Relaxed point defects in BaTi6O13 (P-1)

Each is one defect in a periodic cell, named by the atoms that it adds and removes. Nearby atoms may have rearranged, and its site needn't be the most stable one. Unless it was free, the lattice is the bulk crystal's, which may come from another functional.

One interstitial Ag atom (AgBa4O52Ti24, net moment 1 μB), relaxed in r2SCAN with the lattice free:
81
Lattice="-6.2036 7.3802 0.0183 6.5702 0.3076 9.0173 -3.298 6.6548 -18.0519" pbc="T T T"
Ti -6.226 11.254 -16.022
O -2.568 6.398 -15.43
O -4.958 11.057 -14.58
O -7.5 11.58 -14.169
Ti -1.375 6.168 -14.125
Ti -5.79 11.174 -12.979
O -5.892 13.121 -12.855
O -2.24 6.34 -12.501
O -4.609 10.825 -11.661
O -0.01 7.772 -11.23
Ba -3.233 8.627 -11.249
O -7.11 11.483 -11.183
Ti -0.914 6.032 -11.064
O -6.26 9.326 -10.068
O -5.38 12.998 -10.043
Ti 1.685 7.348 -9.903
Ti -5.421 11.076 -9.892
O -2.1 6.417 -9.819
O -1.175 9.944 -9.789
O -3.827 10.672 -9.039
O -0.275 4.007 -8.288
O 0.607 7.566 -8.287
Ti -3.143 6.616 -8.167
Ti -2.239 10.272 -8.171
O -2.304 8.354 -8.005
O -1.384 12.004 -8.016
Ti -1.474 4.23 -7.015
Ti -0.549 7.935 -7.009
Ba 1.774 5.395 -6.882
O -1.471 6.201 -6.856
O -0.568 9.864 -6.85
O -4.003 6.768 -6.388
O -3.066 10.548 -6.398
O -0.186 4.046 -5.578
O 0.659 7.513 -5.57
O -1.83 8.242 -5.174
O -2.726 4.566 -5.147
Ti -2.788 6.534 -5.097
Ti -1.903 10.187 -5.083
Ti -0.998 4.152 -3.969
Ti -0.113 7.792 -3.95
O -1.087 6.104 -3.861
O -0.177 9.76 -3.883
O -3.575 6.811 -3.474
O -2.741 10.417 -3.462
Ag 2.252 5.282 -2.769
O 0.275 3.892 -2.685
O 1.144 7.447 -2.684
O -2.319 4.465 -2.193
O -1.427 8.133 -2.207
Ba -4.725 8.9 -2.216
Ti -2.363 6.395 -2.046
Ti -1.435 10.085 -2.024
O -1.487 2.321 -1.065
O -0.61 5.985 -1.05
Ti -0.679 4.068 -0.844
O -3.52 6.791 -0.768
Ti 0.213 7.712 -0.834
O -2.65 10.297 -0.771
O 0.935 3.687 -0.015
O 1.821 7.284 -0.014
O -1.72 4.393 0.755
O -0.843 7.903 0.767
Ti 2.503 3.25 0.853
Ti -4.582 6.977 0.857
O 2.443 1.331 1.026
O 3.381 4.981 1.004
Ti -2.006 8.289 2.042
O 4.195 2.834 2.182
Ba 0.337 5.748 2.225
O -2.948 6.561 2.188
O 1.691 3.525 2.639
O -0.811 7.855 3.481
O 2.901 1.209 3.859
Ti 2.874 3.167 3.933
O 4.617 2.743 5.127
Ti -1.594 8.154 5.093
O 2.063 3.3 5.559
O -0.384 7.89 6.39
Ti 3.319 3.086 6.985
O 0.374 7.68 9.018
